Relaxed point defects in Al4C3 (R-3m)

Each is one defect in a periodic cell, named by the atoms that it adds and removes. Nearby atoms may have rearranged, and its site needn't be the most stable one. Unless it was free, the lattice is the bulk crystal's, which may come from another functional.

One C vacancy (Al36C26), loosely relaxed in r2SCAN:
62
Lattice="-1.6686 4.8169 -8.3159 -3.3372 3.8535 8.3159 5.0058 8.6704 0" pbc="T T T"
C 0.002 5.782 -5.447
C 1.657 8.667 -5.397
C 3.324 11.541 -5.426
Al -1.679 4.816 -5.254
Al -0.002 7.7 -5.075
Al 1.668 10.594 -5.066
Al -0.114 5.714 -3.305
Al 0.002 11.563 -3.253
Al 3.346 11.673 -3.309
Al 1.764 14.403 -3.319
Al -1.671 8.669 -3.249
Al 1.673 8.664 -3.243
C -3.312 7.666 -2.92
C -0.023 7.66 -2.913
C -1.659 10.601 -2.901
C 1.702 10.648 -2.905
C 0.06 13.49 -2.908
Al -0.029 1.97 -0.995
Al 1.632 4.838 -0.985
Al -3.313 7.657 -0.997
Al 0.002 7.665 -0.985
Al 3.329 7.7 -0.986
Al -1.653 10.605 -0.984
Al 1.691 10.626 -0.984
Al 0.038 13.492 -0.986
Al -1.615 4.835 -0.928
C -1.66 2.871 0.05
C 1.663 2.901 -0.002
C -3.346 5.792 0.043
C 3.332 5.78 -0.008
C -1.66 8.658 -0.004
C 1.665 8.664 -0.008
C 0.009 11.564 0.01
C 0.039 5.799 0.098
Al -3.332 9.635 0.945
Al 0.009 3.851 1.018
Al -1.668 6.747 1.016
Al 1.671 6.742 1.015
Al 0.013 9.623 0.993
Al 3.311 9.636 0.973
Al -1.67 12.541 0.992
Al 1.669 12.524 1.016
Al -0.009 15.39 0.974
C -0.009 3.848 2.926
C -1.679 6.739 2.925
C 1.666 6.744 2.932
C -0.012 9.627 2.919
C 3.307 9.636 2.886
C 1.661 12.523 2.932
Al -1.675 2.888 3.245
Al -3.344 5.779 3.248
Al 0.001 5.781 3.241
Al -1.677 8.671 3.241
Al 1.662 8.671 3.247
Al 0 11.56 3.257
Al -1.669 6.742 5.068
Al -0.004 9.638 5.073
Al 1.674 12.527 5.079
C -3.357 5.821 5.397
C -1.719 8.673 5.402
C 0.01 11.564 5.412
C 1.669 12.522 8.311

One C vacancy (Al36C26, charge -2), relaxed in r2SCAN:
62
Lattice="-1.6686 4.8169 -8.3159 -3.3372 3.8535 8.3159 5.0058 8.6704 0" pbc="T T T"
C 0.024 5.788 -5.496
C 1.65 8.683 -5.396
C 3.332 11.561 -5.396
Al -1.647 4.828 -5.195
Al -0.002 7.679 -5.059
Al 1.701 10.618 -5.019
Al -0.184 5.616 -3.265
Al -1.674 8.668 -3.245
Al 1.666 8.671 -3.228
Al 0.035 11.583 -3.228
Al 3.478 11.744 -3.227
Al 1.859 14.448 -3.199
C -0.019 7.637 -2.922
C -3.341 7.73 -2.923
C -1.625 10.607 -2.904
C 1.75 10.673 -2.892
C 0.076 13.517 -2.898
Al -1.586 4.823 -1.099
Al -0.07 2.05 -1.025
Al 1.55 4.811 -1.015
Al -3.302 7.604 -1.006
Al -0.045 7.628 -0.996
Al 3.333 7.704 -0.981
Al -1.656 10.608 -0.985
Al 1.704 10.625 -0.966
Al 0.034 13.518 -0.968
C 1.652 2.906 -0.014
C 3.305 5.786 -0.017
C -1.669 8.649 -0.019
C 1.655 8.655 -0.022
C 4.986 8.67 -0.011
C -0.014 11.562 -0.004
C 0.023 5.804 0.103
C 3.298 11.511 0.106
C 1.587 14.467 0.123
Al -3.358 9.627 0.911
Al -0.036 3.859 1.002
Al -1.693 6.708 0.997
Al 1.666 6.744 1.011
Al 0.017 9.605 0.981
Al 3.31 9.625 0.997
Al 1.66 12.531 1.006
Al -1.699 12.562 0.983
Al -0.032 15.404 1.011
C -0.012 3.847 2.921
C -1.669 6.731 2.915
C 1.685 6.756 2.939
C 0.005 9.622 2.91
C 3.339 9.628 2.911
C 1.646 12.511 2.92
Al 0.022 5.784 3.247
Al -1.675 8.674 3.244
Al -0.013 11.556 3.244
Al -1.686 2.88 3.262
Al -3.344 5.768 3.257
Al 1.699 8.691 3.291
Al -1.655 6.732 5.06
Al 0.006 9.634 5.082
Al 1.661 12.513 5.071
C -3.299 5.751 5.38
C -1.687 8.675 5.379
C -0.003 11.559 5.413

One C vacancy (Al36C26, charge -1, atomic moments summing to 0.3 μB), relaxed in r2SCAN:
62
Lattice="-1.6686 4.8169 -8.3159 -3.3372 3.8535 8.3159 5.0058 8.6704 0" pbc="T T T"
C 0.013 5.785 -5.473
C 1.658 8.676 -5.398
C 3.336 11.551 -5.42
Al -1.664 4.821 -5.228
Al 0.002 7.689 -5.069
Al 1.694 10.607 -5.044
Al -0.169 5.659 -3.287
Al -1.666 8.673 -3.25
Al 3.424 11.718 -3.264
Al 1.824 14.439 -3.262
Al 1.673 8.669 -3.239
Al 0.028 11.578 -3.244
C -0.016 7.648 -2.923
C -3.326 7.714 -2.928
C -1.633 10.609 -2.905
C 1.736 10.663 -2.904
C 0.077 13.51 -2.907
Al -0.039 1.993 -1.015
Al -1.616 4.835 -1.037
Al 1.607 4.834 -1.005
Al -3.308 7.643 -1.01
Al -0.011 7.649 -0.998
Al 3.335 7.703 -0.988
Al -1.646 10.609 -0.988
Al 1.705 10.627 -0.982
Al 0.042 13.506 -0.984
C 1.661 2.906 -0.015
C 3.326 5.783 -0.014
C -1.659 8.655 -0.016
C 1.666 8.661 -0.016
C 0.004 11.565 0.001
C 0.033 5.798 0.088
C 3.333 11.532 0.062
C 1.64 14.465 0.064
Al -3.339 9.632 0.928
Al -0.01 3.857 1.006
Al -1.673 6.729 1.004
Al 1.673 6.744 1.011
Al 0.02 9.615 0.986
Al 3.315 9.638 0.982
Al 1.674 12.53 1.004
Al -1.678 12.552 0.988
Al -0.008 15.395 0.985
C -0.004 3.853 2.919
C -1.667 6.738 2.916
C 1.683 6.753 2.932
C -0.001 9.626 2.914
C 3.325 9.638 2.894
C 1.658 12.519 2.918
Al 0.017 5.786 3.243
Al -1.676 8.676 3.243
Al -0.002 11.559 3.249
Al -1.675 2.89 3.25
Al -3.338 5.775 3.251
Al 1.686 8.687 3.269
Al -1.657 6.74 5.063
Al 0.003 9.636 5.075
Al 1.669 12.523 5.07
C -3.318 5.782 5.385
C -1.706 8.678 5.388
C 0.006 11.562 5.409
C 1.664 12.523 8.303
